Relaxed structures from a DFT study of interstitial H near the interface of amorphous SiO2 on amorphous InGaZnO4

They can include metastable forms and reference structures, such as a clean host or a free molecule. Learned potentials proposed many of the starting structures, and made any amorphous part.

A periodic cell (Ga20HIn20O150Si35Zn20, charge -1), relaxed in HSE06:
246
Lattice="11 0 0 0 11 0 0 0 26.3236" pbc="T T T"
Si 9.299 10.083 0.094
O 7.611 9.988 0.157
O 9.742 0.56 0.376
O 6.724 1.927 0.389
O 4.646 3.789 0.549
O 1.532 7.528 0.525
Zn 8.85 2.168 0.63
Zn 0.444 5.822 0.622
Ga 6.279 0.194 0.703
O 2.175 2.558 0.733
O 2.153 10.529 0.798
In 5.393 5.82 0.925
O 9.54 6.057 1.026
O 6.701 7.437 1.111
O 9.967 9.059 1.183
Zn 2.973 3.929 2.023
In 8.65 7.586 1.973
Ga 0.87 8.727 1.966
In 1.895 1.052 2.2
O 9.041 3.226 2.213
O 1.036 4.777 2.233
O 6.048 10.828 2.455
O 4.32 5.433 2.674
Zn 4.584 9.45 2.691
O 2.618 8.497 2.847
Ga 10.662 3.659 2.909
O 10.876 7.514 3.133
O 0.727 10.319 3.099
O 6.002 2.898 3.164
O 0.453 2.063 3.331
O 3.49 10.973 3.32
O 3.145 2.567 3.455
Zn 7.866 2.528 3.559
Zn 3.628 7.04 3.722
O 8.143 8.548 3.732
Ga 5.557 4.552 3.812
Zn 7.374 10.309 3.867
In 5.018 1.265 3.969
O 7.016 5.654 4.025
Zn 0.739 5.952 3.996
O 5.102 8.255 4.133
O 8.573 0.809 4.23
Ga 2.211 9.899 4.164
O 10.293 4.571 4.529
In 10.647 0.638 4.64
O 2.427 6.161 4.924
Zn 6.771 7.442 4.898
In 9.916 8.204 4.882
Ga 2.578 2.251 5.194
O 6.09 10.944 5.208
O 1.785 0.598 5.385
O 7.325 3.086 5.544
O 4.76 4.581 5.466
In 8.308 4.966 5.566
O 2.676 9.042 5.694
O 10.753 9.844 5.704
O 4.29 1.946 5.93
Zn 5.021 9.378 5.919
O 8.629 6.982 5.994
O 0.225 7.014 6.114
O 1.872 3.607 6.241
O 10.142 1.868 6.298
Zn 10.876 3.679 6.287
Ga 3.158 5.01 6.287
In 7.935 1.184 6.368
Ga 1.921 7.566 6.514
Ga 5.609 3.435 6.717
O 6.173 8.021 6.748
O 8.2 10.294 7.132
In 2.003 10.514 7.239
O 9.516 4.763 7.348
O 2.991 6.397 7.444
O 6.159 1.762 7.625
O 6.68 4.764 7.559
Ga 10.052 6.659 7.556
Zn 10.059 9.9 7.55
O 4.215 10.174 7.563
Ga 4.502 0.977 7.677
O 4.029 3.918 7.946
Ga 7.591 8.623 7.852
O 2.75 1.302 8.18
O 1.653 8.641 8.193
Zn 10.43 1.692 8.319
O 9.413 8.232 8.32
O 0.346 0.004 8.447
O 8.516 2.12 8.437
Zn 5.891 6.64 8.367
Ga 2.453 3.056 8.539
Ga 7.998 3.934 8.599
H 7.483 6.98 8.669
O 0.619 3.254 8.804
O 0.39 6.163 8.825
Ga 6.801 1.411 9.438
In 2.327 6.981 9.394
O 6.873 9.367 9.449
O 4.464 7.588 9.493
In 4.757 9.595 9.646
O 5.011 0.706 9.707
Ga 10.787 4.676 9.668
O 6.672 3.234 9.922
Zn 4.908 4.141 9.892
O 8.947 4.795 9.959
Zn 0.922 9.62 9.956
O 3.197 3.031 10.319
O 3.388 5.611 10.625
O 6.16 5.83 10.601
O 2.885 10.099 10.743
In 8.365 9.658 10.815
O 10.318 10.323 10.84
O 7.682 0.705 10.896
In 3.199 1.1 11.02
O 1.384 7.994 11.105
Ga 7.903 5.758 11.21
O 0.511 4.947 11.352
Ga 4.734 6.701 11.354
O 9.799 2.472 11.453
Zn 2.348 4.269 11.553
O 8.944 7.204 11.643
Ga 10.613 0.863 11.836
In 7.768 2.65 11.804
O 1.317 1.538 11.995
O 4.737 8.436 12.092
In 0.131 6.874 12.337
O 5.747 2.486 12.371
Zn 10.545 3.82 12.64
O 7.671 4.588 12.634
In 2.688 8.889 12.713
O 7.546 9.436 12.719
O 3.638 1.123 13.099
O 4.549 5.671 13.122
O 9.947 0.007 13.401
O 2.18 6.838 13.409
O 2.437 4.149 13.492
Zn 8.489 7.873 13.474
Ga 5.759 9.177 13.521
Zn 7.929 0.177 13.585
Si 5.153 1.525 13.562
O 5.954 0.108 13.671
O 10.255 5.481 13.678
O 10.373 8.35 13.674
O 1.368 10.069 13.783
In 5.984 4.214 13.892
Si 3.101 5.6 13.926
In 1.922 2.043 13.997
O 8.248 2.047 14.005
Si 10.827 9.829 14.142
O 10.874 2.65 14.158
O 6.712 7.791 14.437
O 4.103 9.212 14.528
O 5.167 2.526 14.801
Si 9.478 2.499 14.974
Si 9.765 5.412 15.211
O 9.101 3.977 15.54
O 6.343 5.326 15.517
O 3.387 5.638 15.519
O 8.674 6.6 15.465
Si 7.035 6.729 15.64
O 10.338 9.973 15.7
O 2.13 1.988 15.972
Si 4.079 9.686 16.086
O 9.735 1.501 16.217
O 0.045 5.631 16.159
O 5.389 10.604 16.307
O 2.764 10.498 16.528
O 7.903 10.74 16.552
Si 9.508 10.967 16.66
Si 3.593 5.119 17.037
Si 2.493 0.987 17.142
O 4.398 3.742 17.083
O 6.676 7.386 17.071
O 4.249 8.452 17.102
Si 6.515 0.189 17.277
O 6.327 1.789 17.425
O 2.104 4.954 17.678
Si 0.582 5.49 17.656
Si 4.97 2.527 17.946
Si 5.28 7.494 17.882
O 3.804 1.413 18.013
O 4.464 6.113 17.981
O 1.302 0.923 18.233
O 9.976 10.727 18.18
O 0.536 6.983 18.293
O 10.607 4.521 18.518
O 6.439 10.553 18.765
Si 10.953 0.685 19.046
O 10.109 2.041 19.296
O 5.739 8.081 19.332
O 5.344 3.09 19.426
O 2.57 8.104 19.605
Si 1.13 7.373 19.726
Si 10.357 3.548 19.778
Si 5.848 9.604 19.914
O 4.318 9.948 20.338
O 0.301 0.013 20.464
O 3.12 4.006 20.479
O 0.147 8.384 20.515
O 1.33 6.02 20.569
O 0.658 3.509 20.725
Si 4.703 3.838 20.683
O 9.113 4.065 20.696
O 5.272 5.344 20.88
Si 3.313 8.808 20.865
Si 1.771 4.58 21.119
Si 0.603 9.708 21.342
O 6.699 9.775 21.266
O 4.041 7.64 21.73
O 2.169 9.55 21.729
O 4.974 2.986 22.025
Si 5.016 6.401 22.072
Si 8.82 3.952 22.281
O 6.473 6.966 22.419
O 7.548 3.009 22.544
O 1.913 4.767 22.708
O 10.819 9.815 22.727
O 8.899 8.033 22.829
Si 6.747 10.353 22.793
O 6.074 0.82 22.905
Si 6.113 2.419 23.009
O 10.15 3.435 23.033
O 8.527 5.41 22.965
O 8.33 10.593 23.092
Si 7.855 6.873 23.205
O 4.372 5.577 23.335
Si 9.426 9.462 23.413
O 6.102 9.344 23.847
Si 2.917 5.106 23.911
O 5.776 2.904 24.515
Si 10.563 3.484 24.603
O 2.382 6.399 24.736
O 0.738 2.406 24.847
O 2.962 3.745 24.795
O 7.594 6.912 24.809
O 9.677 9.396 24.995
O 2.995 0.982 25.097
O 2.828 9.13 25.086
O 10.888 4.98 25.18
Si 2.252 2.416 25.443
O 9.143 3.217 25.367
In 8.701 5.301 25.682
Si 2.745 7.629 25.734
In 6.213 8.456 25.652
Si 3.168 10.537 25.878
Si 5.949 3.242 26.087
O 4.298 7.331 26.226
O 6.869 4.582 26.303
O 4.77 10.352 26.32

A periodic cell (Ga20HIn20O150Si35Zn20, net moment 1 μB), relaxed in HSE06:
246
Lattice="11 0 0 0 11 0 0 0 26.3236" pbc="T T T"
O 6.869 4.547 0
Si 9.315 10.053 0.096
O 7.624 9.957 0.178
O 9.778 0.523 0.388
O 6.724 1.885 0.415
Zn 8.861 2.122 0.528
O 1.551 7.487 0.517
O 4.647 3.74 0.568
Zn 0.432 5.798 0.583
Ga 6.272 0.142 0.719
O 2.156 2.481 0.716
O 2.168 10.439 0.815
In 5.377 5.791 0.931
O 9.527 6.034 0.989
O 6.622 7.455 1.111
O 9.985 9.025 1.182
In 8.587 7.581 1.854
Ga 0.93 8.694 1.925
Zn 2.991 3.85 1.965
O 9.07 3.201 2.119
In 1.915 0.98 2.198
O 1.056 4.713 2.18
O 6.026 10.762 2.479
O 4.279 5.392 2.682
Zn 4.596 9.363 2.745
Ga 10.699 3.572 2.831
O 2.711 8.443 2.863
O 10.994 7.45 3.091
O 0.744 10.23 3.119
O 5.978 2.818 3.191
O 0.448 1.979 3.316
Zn 7.838 2.428 3.334
O 3.123 2.509 3.438
O 3.499 10.91 3.39
O 8.137 8.514 3.65
Ga 5.508 4.482 3.8
Zn 3.651 6.974 3.78
Zn 7.402 10.276 3.839
O 6.972 5.593 3.884
Zn 0.822 5.869 3.883
In 5.027 1.184 4.032
O 8.537 0.831 4.188
Ga 2.219 9.823 4.187
O 5.117 8.21 4.308
O 10.357 4.491 4.466
In 10.61 0.584 4.632
In 9.932 8.132 4.736
Zn 6.809 7.368 4.842
O 2.399 6.151 5.003
Ga 2.523 2.158 5.157
In 8.391 4.865 5.265
O 6.19 10.891 5.287
O 1.706 0.517 5.41
O 4.728 4.591 5.475
O 7.229 3.157 5.623
O 2.58 8.97 5.749
O 10.502 9.802 5.697
O 8.555 6.884 5.794
O 4.216 1.852 5.911
Zn 5.081 9.317 6.004
O 0.102 6.984 6.136
O 1.823 3.506 6.25
In 7.873 1.233 6.321
O 10.054 1.824 6.289
Zn 10.824 3.605 6.283
Ga 3.1 4.924 6.307
Ga 1.802 7.502 6.537
Ga 5.633 3.538 6.755
O 6.253 7.967 6.993
O 9.37 4.733 7.239
In 2.008 10.464 7.274
Ga 9.757 6.598 7.38
O 8.192 10.553 7.493
O 6.105 1.845 7.631
O 2.577 6.163 7.578
Zn 10.037 9.784 7.574
O 4.246 10.156 7.581
Ga 4.484 0.981 7.653
O 6.546 4.919 7.735
O 3.965 3.879 7.891
Ga 7.504 8.916 7.926
H 0.909 5.769 8.109
O 2.73 1.242 8.228
O 1.586 8.588 8.225
Zn 10.318 1.607 8.303
O 9.166 8.102 8.261
O 0.303 10.948 8.434
O 8.469 2.23 8.48
Ga 2.37 3.004 8.466
Zn 5.825 6.648 8.466
Ga 7.948 4.024 8.59
O 0.531 3.232 8.743
O 0.238 6.064 8.752
Ga 6.802 1.507 9.421
In 2.409 7.08 9.502
O 4.417 7.661 9.458
O 6.857 9.18 9.642
O 5.023 0.736 9.718
In 4.768 9.646 9.748
Zn 4.815 4.092 9.803
Ga 10.716 4.535 9.761
O 8.924 4.912 9.922
O 6.61 3.327 9.954
Zn 0.911 9.683 10.006
O 3.104 3.05 10.256
O 6.353 6.209 10.485
O 3.547 5.598 10.616
O 2.859 10.128 10.774
O 7.674 0.777 10.877
In 8.359 9.76 10.925
O 10.315 10.414 10.868
In 3.166 1.141 11.005
O 1.38 8.017 11.11
O 0.549 4.998 11.331
Ga 7.975 5.864 11.258
O 9.813 2.59 11.438
Ga 4.843 6.728 11.403
Zn 2.392 4.313 11.541
O 9.038 7.278 11.712
In 7.764 2.706 11.816
Ga 10.607 0.956 11.865
O 1.309 1.628 12.011
O 4.768 8.499 12.078
O 5.756 2.537 12.399
In 0.15 6.931 12.387
O 7.634 4.66 12.61
Zn 10.62 3.87 12.684
In 2.718 8.95 12.762
O 7.596 9.508 12.835
O 3.639 1.153 13.074
O 4.605 5.721 13.123
O 9.953 0.085 13.426
O 2.227 6.882 13.398
O 2.473 4.197 13.474
Ga 5.78 9.218 13.546
Si 5.143 1.56 13.565
Zn 8.539 7.931 13.554
O 5.953 0.152 13.685
O 10.283 5.522 13.693
O 10.431 8.424 13.72
Zn 7.931 0.237 13.76
O 1.392 10.173 13.778
In 6.002 4.225 13.935
Si 3.144 5.64 13.923
In 1.947 2.068 14.02
O 8.259 2.131 14.023
O 10.892 2.694 14.185
Si 10.857 9.917 14.163
O 6.689 7.788 14.422
O 4.109 9.237 14.532
O 5.129 2.551 14.811
Si 9.493 2.566 15.004
Si 9.787 5.475 15.228
O 8.685 6.666 15.439
O 6.389 5.331 15.547
O 3.432 5.655 15.511
O 9.122 4.046 15.563
Si 7.037 6.757 15.642
O 10.378 10.057 15.719
O 2.126 2.014 15.992
Si 4.082 9.705 16.099
O 9.729 1.566 16.244
O 0.064 5.711 16.166
O 5.403 10.608 16.302
O 2.77 10.525 16.525
O 7.912 10.786 16.502
Si 9.517 0.025 16.678
Si 3.611 5.135 17.039
O 4.408 3.755 17.093
O 6.68 7.426 17.063
O 4.247 8.467 17.106
Si 2.491 1.006 17.16
Si 6.526 0.203 17.272
O 6.327 1.8 17.421
O 2.115 4.977 17.659
Si 0.599 5.529 17.664
Si 5.287 7.515 17.887
O 3.806 1.427 18.024
Si 4.976 2.539 17.96
O 4.482 6.128 17.978
O 1.294 0.924 18.24
O 9.95 10.762 18.199
O 0.57 7.012 18.315
O 10.61 4.553 18.497
O 6.472 10.553 18.75
Si 10.944 0.708 19.065
O 10.103 2.07 19.287
O 5.754 8.093 19.333
O 5.364 3.095 19.436
O 2.605 8.128 19.624
Si 1.168 7.393 19.75
Si 10.351 3.58 19.759
Si 5.881 9.614 19.915
O 4.358 9.967 20.355
O 0.288 0.034 20.481
O 3.124 3.985 20.458
O 0.181 8.399 20.534
O 1.376 6.034 20.583
O 0.655 3.53 20.694
Si 4.705 3.841 20.688
O 9.107 4.103 20.675
O 5.249 5.357 20.88
Si 3.341 8.837 20.886
Si 1.784 4.574 21.106
O 6.75 9.78 21.254
Si 0.622 9.731 21.357
O 2.193 9.597 21.731
O 4.053 7.663 21.759
O 4.973 2.999 22.037
Si 5.009 6.404 22.084
Si 8.822 3.962 22.26
O 6.475 6.951 22.43
O 7.547 3.024 22.527
O 1.922 4.713 22.7
O 10.837 9.814 22.742
O 8.9 8.032 22.829
Si 6.771 10.359 22.782
O 6.092 0.822 22.878
Si 6.123 2.419 23.002
O 10.162 3.429 22.983
O 8.539 5.408 22.983
O 8.348 10.597 23.108
Si 7.859 6.872 23.211
O 4.365 5.566 23.34
Si 9.438 9.456 23.415
O 6.109 9.35 23.827
Si 2.917 5.059 23.905
O 5.795 2.872 24.525
Si 10.565 3.454 24.554
O 2.351 6.345 24.726
O 0.729 2.369 24.813
O 2.964 3.697 24.795
O 7.591 6.905 24.818
O 9.685 9.37 24.998
O 2.97 0.919 25.092
O 2.826 9.083 25.067
O 10.881 4.938 25.162
O 9.126 3.179 25.289
Si 2.237 2.363 25.421
In 8.692 5.258 25.642
In 6.175 8.44 25.618
Si 2.746 7.577 25.704
Si 3.166 10.48 25.868
Si 5.953 3.204 26.098
O 4.295 7.272 26.177
O 4.773 10.314 26.303

A periodic cell (Ga40HIn40O300Si70Zn40, charge +1), relaxed in HSE06:
491
Lattice="11 11 0 -11 11 0 0 0 26.3236" pbc="T T T"
O -6.236 10.326 0.01
O 4.756 10.316 0.009
Si -1.688 10.086 0.1
Si 9.316 10.091 0.086
O -3.377 9.975 0.186
O 7.625 9.971 0.178
O -1.239 11.552 0.433
O 9.755 11.56 0.413
O -4.279 12.901 0.42
O 6.71 12.909 0.407
O 1.545 7.498 0.517
O 1.557 18.497 0.523
Zn -2.162 2.161 0.581
Zn 0.424 5.813 0.594
Zn -2.149 13.158 0.568
O -6.346 14.758 0.562
O 4.641 14.774 0.563
Zn 0.436 16.807 0.577
O 2.162 2.508 0.719
Ga -4.727 11.162 0.725
Ga 6.272 11.166 0.698
O 2.16 13.511 0.715
O -8.854 10.456 0.817
O 2.134 10.46 0.807
In -5.614 5.814 0.915
In 5.389 5.801 0.902
O -1.483 6.056 0.998
O -1.471 17.054 0.975
O -4.366 7.475 1.126
O 6.639 7.459 1.1
O -1.01 9.044 1.17
O -0.995 20.052 1.153
In -2.387 18.613 1.832
In -2.398 7.608 1.877
Ga 0.914 8.725 1.908
Ga 0.923 19.721 1.912
Zn 2.986 3.876 1.966
Zn 3 14.88 1.968
O -1.947 3.223 2.177
O 1.044 4.738 2.199
In -9.1 12.008 2.191
In 1.884 12.015 2.183
O -1.939 14.231 2.164
O 1.045 15.739 2.191
O -4.962 10.78 2.488
O 6.022 10.804 2.46
O 4.301 5.409 2.663
Zn -6.395 9.384 2.744
Zn 4.581 9.408 2.681
O 4.315 16.428 2.68
O 2.697 8.475 2.834
Ga -0.314 3.608 2.865
O -8.282 8.465 2.852
Ga -0.31 14.613 2.865
O -0.027 7.485 3.09
O 0.728 10.263 3.115
O -0.027 18.489 3.093
O 0.736 21.253 3.119
O -5.006 13.826 3.206
O 5.986 13.862 3.188
O 0.449 2.011 3.325
O 3.49 10.952 3.338
O 0.44 13.014 3.326
O -7.502 10.935 3.368
O -7.875 13.53 3.429
Zn -3.145 13.48 3.417
O 3.115 13.545 3.435
Zn 7.846 13.508 3.459
O 8.155 8.572 3.601
Zn 3.648 7 3.724
O -2.836 8.558 3.667
Zn 7.401 10.319 3.802
Ga -5.468 15.502 3.776
Ga 5.541 15.527 3.803
Zn 3.656 17.999 3.778
Zn 0.791 5.903 3.906
Zn -3.59 10.31 3.857
O -4.004 16.599 3.876
Zn 0.803 16.907 3.889
O -3.997 5.629 3.951
In -5.977 12.197 4.021
In 5.013 12.226 3.991
Ga 2.221 9.866 4.149
O 5.124 8.234 4.216
Ga -8.778 9.846 4.162
O -2.454 11.86 4.24
O 8.535 11.851 4.22
O -5.867 8.228 4.304
O -0.655 4.523 4.498
O -0.65 15.52 4.508
In -0.389 0.611 4.634
Zn 6.827 7.416 4.747
In -0.378 11.629 4.658
In -1.033 8.172 4.77
In -1.077 19.161 4.762
Zn -4.151 7.411 4.877
O 2.414 6.148 4.951
O 2.399 17.137 4.956
Ga -8.481 13.179 5.144
O 6.171 10.922 5.244
Ga 2.531 13.206 5.161
O -4.82 10.915 5.286
In -2.597 15.963 5.333
In -2.597 4.943 5.381
O -9.302 11.543 5.396
O 1.714 11.561 5.396
O -6.254 15.58 5.445
O 4.743 15.576 5.463
O -3.723 14.204 5.635
O 7.288 14.169 5.599
O -8.442 9.006 5.724
O 2.651 9.033 5.695
O -0.446 9.845 5.718
O -0.576 20.855 5.719
O -2.371 6.954 5.833
O -2.475 17.973 5.774
Zn 5.047 9.374 5.913
O -6.785 12.87 5.895
O 4.223 12.861 5.888
Zn -5.912 9.327 5.998
O 0.231 7.032 6.106
O 0.145 18.02 6.118
O 1.822 3.55 6.214
O -0.936 1.837 6.3
Zn -0.171 3.627 6.318
Ga 3.116 4.936 6.255
In 7.887 12.22 6.34
O -0.922 12.86 6.329
O 1.842 14.552 6.265
Ga 3.133 15.967 6.301
In -3.098 12.271 6.361
Zn -0.164 14.656 6.356
Ga 1.944 7.535 6.502
Ga 1.857 18.508 6.53
Ga -5.364 14.531 6.726
Ga 5.647 14.539 6.741
O 6.163 7.997 6.897
O -4.733 7.963 6.978
In 1.986 10.489 7.247
O -1.548 4.792 7.288
In -9.043 10.466 7.255
O -1.626 15.818 7.292
O 3.183 6.416 7.404
Ga -0.969 6.63 7.48
O -2.816 10.536 7.467
O 2.959 17.365 7.464
Ga -0.995 17.622 7.537
Zn -0.959 9.831 7.588
O -6.76 10.148 7.56
O 4.247 10.151 7.558
O 8.055 10.511 7.558
Ga -6.531 11.972 7.63
Ga 4.483 11.977 7.628
O -4.916 12.864 7.61
O 6.101 12.851 7.591
Zn -1.049 20.84 7.598
O -4.413 4.921 7.684
O -4.563 15.954 7.744
Zn 5.205 6.634 7.93
Ga 7.465 8.789 7.906
Ga -3.447 8.866 7.917
O -7.1 14.874 7.864
O 3.976 14.881 7.894
O 1.641 8.597 8.162
O -8.294 12.233 8.167
O 2.729 12.253 8.18
O -1.83 19.109 8.246
O 1.574 19.61 8.209
Zn -0.679 1.635 8.332
O -1.753 8.124 8.261
Ga 2.33 2.982 8.442
Zn -5.267 6.64 8.415
O -10.736 10.957 8.435
Zn -0.689 12.65 8.358
O 8.459 13.232 8.433
Ga 2.368 14.013 8.447
O 0.309 10.972 8.461
O -2.565 13.289 8.461
Ga -3.037 4.035 8.602
Ga -3.095 15.103 8.605
O 0.515 3.23 8.723
O 0.44 6.119 8.729
O 0.529 14.252 8.731
O 0.35 17.155 8.801
In 2.295 6.978 9.417
Ga 6.802 12.491 9.368
Ga -4.232 12.551 9.403
In 2.302 17.964 9.416
O -6.633 7.641 9.502
O 4.374 7.61 9.514
Ga -0.211 4.678 9.641
O -4.145 9.144 9.613
O 6.845 8.945 9.681
In -6.251 9.629 9.704
In 4.719 9.613 9.694
O -5.997 11.736 9.674
O 5.033 11.688 9.668
Zn -6.244 15.028 9.748
Ga -0.221 15.671 9.681
Zn 4.817 15.079 9.81
O -2.038 4.894 9.918
O 6.614 14.305 9.924
O -2.063 15.909 9.949
Zn 0.911 9.667 10.008
O -4.428 14.38 9.951
Zn 0.915 20.619 9.989
O -7.932 14.003 10.23
O 3.105 14.01 10.241
H 6.659 7.433 10.309
O -4.674 6.154 10.438
O 3.568 5.527 10.568
O 3.518 16.552 10.571
O 6.497 6.543 10.742
O -8.139 10.118 10.742
O 2.842 10.125 10.737
O 7.652 11.714 10.796
O -3.367 11.764 10.816
In 8.355 9.736 10.902
In -2.675 9.758 10.921
O 10.318 10.347 10.868
O -0.705 10.372 10.874
In -7.85 12.112 11.005
In 3.163 12.12 11.006
O 1.389 7.993 11.089
O 1.422 18.987 11.117
Ga -3.047 5.824 11.227
O 0.551 4.966 11.304
Ga -6.197 6.732 11.322
O 0.554 15.955 11.333
O -1.228 2.483 11.447
Ga 4.736 6.729 11.416
Ga -2.886 16.817 11.368
Zn 2.376 4.268 11.528
O -1.219 13.503 11.466
Zn 2.394 15.277 11.53
O -1.988 7.239 11.697
O -1.878 18.269 11.744
In 7.745 13.63 11.806
Ga -0.396 0.885 11.88
Ga -0.397 11.897 11.896
In -3.244 13.628 11.851
O 1.295 1.586 12.001
O 1.302 12.586 12.014
O -6.235 8.481 12.069
O 4.717 8.498 12.083
In 0.134 6.897 12.35
O 5.737 13.469 12.345
O -5.259 13.499 12.388
In 0.205 17.896 12.412
Zn -0.42 3.824 12.611
O -3.38 4.604 12.568
Zn -0.366 14.809 12.642
O -3.4 15.599 12.603
In -8.278 8.923 12.738
In 2.694 8.929 12.763
O -3.407 9.489 12.832
O 7.589 9.476 12.807
O 4.583 5.699 13.097
O -7.373 12.123 13.066
O 3.633 12.104 13.071
O 4.597 16.694 13.074
O 2.217 6.848 13.37
O -1.063 11.033 13.449
O 9.947 11.017 13.438
O 2.231 17.851 13.405
O 2.476 4.16 13.457
Zn -2.47 7.894 13.533
Ga -5.231 9.183 13.537
Ga 5.766 9.19 13.543
Si 5.142 12.521 13.543
O 2.482 15.161 13.462
Si -5.869 12.521 13.559
Zn -2.43 18.942 13.573
O -0.713 5.476 13.657
O -0.571 8.377 13.708
O -5.054 11.12 13.68
O 5.955 11.116 13.68
O -0.735 16.467 13.666
O 1.377 10.139 13.78
O -9.598 10.152 13.766
Zn 7.931 11.178 13.814
O -0.532 19.373 13.773
Si 3.123 5.609 13.911
Zn -3.08 11.175 13.862
In -5.032 15.192 13.936
In 5.993 15.211 13.895
Si 3.156 16.607 13.906
In 1.924 2.034 14.01
In 1.949 13.046 14.02
O -2.75 13.083 14.036
O 8.246 13.082 14.012
O -0.124 2.666 14.143
Si -0.153 9.864 14.174
O -0.11 13.66 14.17
Si -0.121 20.877 14.187
O -4.318 7.764 14.411
O 6.698 7.781 14.418
O -6.899 9.214 14.524
O 4.098 9.209 14.534
O -5.882 13.515 14.804
O 5.137 13.535 14.771
Si -1.513 2.539 14.977
Si -1.502 13.533 14.998
Si -1.212 5.443 15.193
Si -1.215 16.436 15.208
O -2.316 6.635 15.398
O -2.32 17.628 15.416
O -1.887 4.019 15.529
O -4.612 5.301 15.517
O 3.426 5.629 15.494
O -4.63 16.317 15.523
O 3.456 16.623 15.49
Si -3.962 6.725 15.622
O -1.882 15.009 15.555
Si -3.964 17.735 15.629
O -0.628 10.002 15.733
O -0.593 21.043 15.743
O -8.878 12.983 15.977
O 2.135 12.991 15.988
O 0.054 5.683 16.147
Si -6.921 9.68 16.092
Si 4.081 9.684 16.1
O 0.062 16.681 16.144
O -1.262 1.552 16.225
O -1.246 12.531 16.233
O -5.603 10.591 16.291
O 5.402 10.592 16.289
O -8.233 10.495 16.528
O 2.769 10.501 16.528
O -3.092 10.785 16.457
O 7.916 10.778 16.462
Si -1.481 10.997 16.673
Si 9.522 11.018 16.673
Si 3.603 5.116 17.028
O -4.307 7.387 17.049
Si 3.62 16.11 17.023
O 6.687 7.393 17.056
O -6.738 8.441 17.093
O 4.259 8.45 17.107
O -6.603 14.734 17.078
O 4.407 14.725 17.078
Si -8.519 11.98 17.152
Si 2.488 11.983 17.161
Si -4.477 11.188 17.256
Si 6.53 11.184 17.255
O -4.684 12.782 17.416
O 6.322 12.778 17.418
O 2.107 4.968 17.644
Si 0.588 5.519 17.648
O 2.12 15.966 17.635
Si 0.602 16.515 17.643
Si -5.699 7.486 17.874
Si 5.295 7.49 17.883
O 4.482 6.107 17.964
O -7.208 12.409 18.019
O 3.799 12.406 18.03
Si -6.038 13.521 17.954
Si 4.971 13.517 17.959
O 4.494 17.1 17.964
O -1.076 10.754 18.204
O 9.919 10.771 18.206
O -9.726 11.907 18.221
O 1.278 11.901 18.226
O 0.562 7.006 18.293
O 0.571 18.002 18.287
O -0.396 4.552 18.498
O -0.383 15.545 18.49
O -4.503 10.524 18.728
O 6.494 10.519 18.726
Si -0.07 0.711 19.061
Si -0.069 11.702 19.06
O -0.903 2.077 19.288
O -5.231 8.071 19.319
O 5.765 8.069 19.328
O -0.9 13.07 19.282
O -5.652 14.086 19.427
O 5.356 14.086 19.43
O 2.599 8.114 19.602
O 2.606 19.111 19.599
Si 1.157 7.389 19.729
Si 1.162 18.389 19.723
Si -0.653 3.585 19.765
Si -0.644 14.578 19.757
Si -5.111 9.595 19.894
Si 5.884 9.597 19.896
O -6.639 9.953 20.313
O 4.356 9.955 20.312
O 3.119 3.998 20.455
O 0.175 8.402 20.512
O -10.717 11.041 20.476
O 0.276 11.035 20.479
O 3.126 15.008 20.454
O 0.179 19.407 20.5
O 1.357 6.035 20.572
O 1.354 17.035 20.57
O 0.652 3.53 20.701
O -1.89 4.113 20.689
O 0.659 14.526 20.695
Si -6.3 14.843 20.679
Si 4.706 14.845 20.679
O -1.884 15.107 20.678
O 5.257 5.354 20.871
Si -7.657 8.829 20.855
Si 3.339 8.831 20.857
O 5.268 16.354 20.875
Si 1.777 4.582 21.103
Si 1.779 15.584 21.1
O -4.261 9.769 21.246
O 6.732 9.78 21.247
Si 0.622 9.728 21.342
Si 0.625 20.729 21.334
O -6.942 7.663 21.737
O 4.054 7.663 21.738
O -8.802 9.593 21.701
O 2.196 9.595 21.705
O -6.032 14.005 22.032
O 4.967 14.003 22.031
Si -5.985 6.407 22.072
Si 5.012 6.407 22.069
Si -2.179 3.973 22.273
Si -2.176 14.969 22.261
O -4.524 6.961 22.431
O 6.476 6.958 22.421
O -3.457 14.038 22.528
O 7.542 14.039 22.536
O 1.919 4.731 22.697
O -0.151 9.806 22.736
O 1.917 15.734 22.695
O -0.153 20.806 22.726
O -2.097 8.041 22.846
Si -4.226 10.365 22.766
Si 6.771 10.37 22.769
O -2.099 19.042 22.831
O -4.907 11.828 22.856
O 6.091 11.833 22.879
O -0.847 3.436 23.007
O -2.462 5.417 23.006
Si -4.881 13.423 22.991
Si 6.115 13.43 22.999
O -0.844 14.43 22.995
O -2.457 16.415 22.991
O -2.646 10.608 23.076
O 8.352 10.609 23.072
Si -3.144 6.885 23.217
Si -3.141 17.882 23.204
O 4.368 5.577 23.332
O 4.366 16.576 23.331
Si -1.556 9.475 23.407
Si 9.442 9.474 23.396
O -4.88 9.371 23.834
O 6.117 9.37 23.831
Si 2.92 5.071 23.897
Si 2.918 16.073 23.896
O -5.209 13.865 24.519
O 5.78 13.89 24.52
Si -0.44 3.464 24.576
Si -0.435 14.457 24.562
O 2.361 6.353 24.731
O 2.363 17.355 24.734
O 0.729 2.382 24.829
O 2.967 3.709 24.79
O -3.417 6.923 24.826
O 0.73 13.372 24.82
O 2.963 14.709 24.786
O -3.412 17.918 24.812
O -1.315 9.428 24.994
O -1.316 20.424 24.983
O -8.173 9.098 25.076
O 2.822 9.095 25.072
O -8.027 11.935 25.107
O 2.977 11.935 25.104
O -0.12 4.953 25.177
O -0.113 15.944 25.163
O -1.873 3.196 25.326
O -1.868 14.188 25.312
Si 2.24 2.381 25.423
Si 2.24 13.38 25.419
In -2.307 5.28 25.641
In -4.811 8.459 25.622
In 6.186 8.451 25.612
In -2.302 16.273 25.623
Si 2.744 7.588 25.706
Si 2.751 18.591 25.708
Si -7.839 10.494 25.88
Si 3.153 10.491 25.874
Si -5.046 14.213 26.086
Si 5.943 14.227 26.089
O -6.695 7.296 26.182
O 4.296 7.292 26.187
O -4.134 4.566 26.318
O -4.126 15.556 26.304
